Relaxed crystal structures

KNa2MnH5 (I4/mcm), relaxed in r2SCAN:
{"group": "I4/mcm", "cell": {"a": 6.852, "c": 11.109}, "sites": [["K", "4a", 0, 0, 0.25], ["Na", "8h", 0.1892, 0.6892, 0], ["Mn", "4b", 0, 0.5, 0.25], ["H", "4c", 0, 0, 0], ["H", "16l", 0.1365, 0.6365, 0.3524]]}

NaMg2NiH5 (I4/mcm), relaxed in r2SCAN:
{"group": "I4/mcm", "cell": {"a": 6.194, "c": 8.809}, "sites": [["Na", "4a", 0, 0, 0.25], ["Mg", "8h", 0.1697, 0.6697, 0], ["Ni", "4b", 0, 0.5, 0.25], ["H", "4c", 0, 0, 0], ["H", "16l", 0.1386, 0.6386, 0.3615]]}

K2NaMnH5 (I4/mcm), relaxed in r2SCAN:
{"group": "I4/mcm", "cell": {"a": 7.459, "c": 11.151}, "sites": [["Na", "4a", 0, 0, 0.25], ["K", "8h", 0.1824, 0.6824, 0], ["Mn", "4b", 0, 0.5, 0.25], ["H", "4c", 0, 0, 0], ["H", "16l", 0.1319, 0.6319, 0.3441]]}

KNa2ZnH5 (I4/mcm), relaxed in r2SCAN:
{"group": "I4/mcm", "cell": {"a": 6.826, "c": 10.601}, "sites": [["K", "4a", 0, 0, 0.25], ["Na", "8h", 0.1832, 0.6832, 0], ["Zn", "4b", 0, 0.5, 0.25], ["H", "4c", 0, 0, 0], ["H", "16l", 0.1331, 0.6331, 0.3458]]}

Na3ZnH5 (I4/mcm), relaxed in r2SCAN:
{"group": "I4/mcm", "cell": {"a": 6.613, "c": 10.089}, "sites": [["Na", "4a", 0, 0, 0.25], ["Na", "8h", 0.1811, 0.6811, 0], ["Zn", "4b", 0, 0.5, 0.25], ["H", "4c", 0, 0, 0], ["H", "16l", 0.1375, 0.6375, 0.3473]]}

Li3ZnH5 (I4/mcm), relaxed in r2SCAN:
{"group": "I4/mcm", "cell": {"a": 5.901, "c": 9.357}, "sites": [["Li", "4a", 0, 0, 0.25], ["Li", "8h", 0.1904, 0.6904, 0], ["Zn", "4b", 0, 0.5, 0.25], ["H", "4c", 0, 0, 0], ["H", "16l", 0.1499, 0.6499, 0.3564]]}

K3CrH5 (P4/mmm), relaxed in r2SCAN:
{"group": "P4/mmm", "cell": {"a": 5.971, "c": 4.883}, "sites": [["K", "1a", 0, 0, 0], ["K", "2e", 0, 0.5, 0.5], ["Cr", "1c", 0.5, 0.5, 0], ["H", "1b", 0, 0, 0.5], ["H", "4n", 0.209, 0.5, 0]]}

Na2CaCuH5 (I4/mcm), relaxed in r2SCAN:
{"group": "I4/mcm", "cell": {"a": 6.307, "c": 10.19}, "sites": [["Ca", "4a", 0, 0, 0.25], ["Na", "8h", 0.1688, 0.6688, 0], ["Cu", "4b", 0, 0.5, 0.25], ["H", "4c", 0, 0, 0], ["H", "16l", 0.1455, 0.6455, 0.343]]}
